Relaxed structures from a DFT study of the reaction O-H* + (O)2GaEt* → (O)3Ga* + C2H6 (later ligand exchange; following O-H* + GaEt3 → O-GaEt2* + C2H6 and then O-H* + O-GaEt2* → (O)2GaEt* + C2H6; the grafted Ga is bonded to two O and two OH of the surface) on hydroxylated β-Ga2O3(010), with 5.8 terminal OH and 5.8 bridging OH per nm²

They can include metastable forms and reference structures, such as a clean host or a free molecule. Learned potentials proposed many of the starting structures, and made any amorphous part.

A slab (Ga49H29O88), relaxed in r2SCAN+rVV10 with the first 64 atoms held:
166
Lattice="11.595 0 0 -2.9132 11.8541 0 0 0 27.5" pbc="T T F"
H 0.086 2.013 6
H 5.876 2.017 6.003
H 3.481 5.823 6.08
H 9.279 5.826 6.08
H 0.776 6.104 6.14
H 6.575 6.106 6.142
H 3.143 9.469 6.338
H 8.938 9.467 6.337
O 2.661 6.245 6.366
O 8.458 6.245 6.366
O -0.102 5.953 6.536
O 5.697 5.956 6.538
O 2.764 10.25 6.752
O 8.56 10.249 6.75
O -0.211 1.915 6.909
O 5.583 1.913 6.912
H -0.789 7.461 7.334
H 5.008 7.463 7.335
H 4.661 0.448 7.402
H 10.461 0.448 7.402
H -1.98 11.414 7.382
H 3.818 11.414 7.382
H 4.384 3.201 7.571
H 10.173 3.206 7.567
Ga 0.117 4.928 8.009
Ga 5.914 4.929 8.009
Ga 2.827 6.977 7.999
Ga 8.624 6.977 8
O 1.466 0.061 8.066
O 7.262 0.062 8.067
O -1.32 7.886 8.054
O 4.476 7.888 8.054
O 1.3 11.826 8.138
O 7.098 11.827 8.137
O 1.547 3.789 8.156
O 7.344 3.789 8.156
O 4.306 3.982 8.152
O 10.102 3.982 8.155
O 1.374 8.075 8.206
O 7.172 8.075 8.206
Ga 1.709 9.922 8.244
Ga 7.506 9.922 8.244
Ga 1.116 1.959 8.26
Ga 6.912 1.959 8.261
Ga 2.921 4.041 9.534
Ga 8.717 4.042 9.535
Ga 4.236 1.048 9.644
Ga 10.034 1.049 9.644
O 2.686 2.036 9.598
O 8.483 2.036 9.598
O 0.06 5.902 9.586
O 5.857 5.903 9.587
O 2.857 5.961 9.554
O 8.654 5.961 9.554
Ga -0.03 7.827 9.558
Ga 5.768 7.827 9.558
O 0.17 9.834 9.603
O 5.967 9.835 9.604
Ga -1.381 10.825 9.586
Ga 4.416 10.825 9.586
O 2.834 9.941 9.747
O 8.632 9.941 9.747
O 0.026 1.931 9.768
O 5.823 1.93 9.769
O -1.298 7.882 11.036
O 4.512 7.875 11.047
O 1.536 3.852 11.141
O 7.341 3.852 11.133
O 4.147 3.981 11.054
O 9.948 3.984 11.052
Ga 5.761 4.841 11.079
Ga -0.037 4.851 11.086
Ga 2.9 7.007 11.067
Ga 8.695 6.992 11.081
O 1.325 8.012 11.133
O 7.132 8.006 11.139
O 4.4 11.817 11.146
O 4.268 0.048 11.183
O 10.078 0.046 11.189
Ga 1.319 1.875 11.226
Ga 7.132 1.874 11.209
Ga 1.542 9.992 11.199
Ga 7.354 9.989 11.215
O -1.404 11.819 11.157
O 8.571 2.048 12.643
Ga 2.976 4.049 12.573
Ga 8.789 4.048 12.572
O 0.034 5.906 12.597
O 5.846 5.884 12.597
O 2.813 5.965 12.585
O 8.625 5.967 12.607
Ga -0.137 7.823 12.55
Ga 5.695 7.802 12.569
O 0.091 9.814 12.642
O 5.909 9.788 12.641
Ga 4.334 1.077 12.713
Ga 10.149 1.054 12.74
O 5.953 1.926 12.727
O 2.761 2.07 12.662
O 2.715 9.942 12.715
O 8.515 9.938 12.748
Ga -1.479 10.827 12.718
Ga 4.338 10.786 12.677
O 0.169 1.916 12.757
O 4.26 3.998 14.025
O 10.063 3.983 14.031
O -1.407 7.892 14.042
O 4.408 7.866 14.016
Ga 0.04 4.911 14.147
Ga 5.857 4.866 14.127
Ga 2.829 6.978 14.113
O 1.286 7.991 14.107
O 4.273 0.053 14.24
Ga 7.198 1.858 14.202
O 1.603 3.919 14.207
O 7.405 3.868 14.152
Ga 8.62 6.94 14.18
O 7.057 7.938 14.178
Ga 7.26 9.941 14.24
Ga 1.468 9.996 14.193
O 4.376 11.794 14.218
O 10.095 0.016 14.262
Ga 1.403 1.913 14.277
O -1.435 11.835 14.278
Ga -0.158 7.892 15.44
Ga 8.887 3.917 15.521
Ga 5.516 7.836 15.539
O 8.545 2.072 15.594
O 2.803 2.163 15.63
Ga 3.166 4.024 15.553
O 2.808 5.941 15.644
O 5.875 5.925 15.645
O 0.039 6.018 15.629
O 0.077 9.72 15.59
O 5.857 9.697 15.599
O 0.006 1.988 15.683
O 5.881 1.963 15.708
O 8.687 5.887 15.675
O 2.747 9.886 15.714
Ga 4.237 1.044 15.809
Ga 10.01 1.008 15.829
O 8.567 9.855 15.769
Ga -1.394 10.802 15.815
Ga 4.401 10.788 15.772
H -0.022 2.741 16.296
H 6.449 1.668 16.444
H 5.375 5.461 16.368
H 3.318 6.414 16.357
H 2.204 10.293 16.428
H 8.024 10.283 16.475
Ga -1.405 5.8 16.803
O 4.228 4.31 17.033
O 4.443 7.558 17.017
O 9.952 4.057 17.071
O 4.444 0.014 17.284
O -1.032 7.577 17.254
O 4.416 11.738 17.314
O 7.314 11.803 17.275
H 4.538 3.529 17.495
H -1.745 8.168 17.524
H 4.111 8.341 17.462
O -1.207 11.52 17.451
H 0.907 0.118 17.748
H 0.649 11.715 17.672
H 3.542 11.714 17.732
H 6.462 11.69 17.723
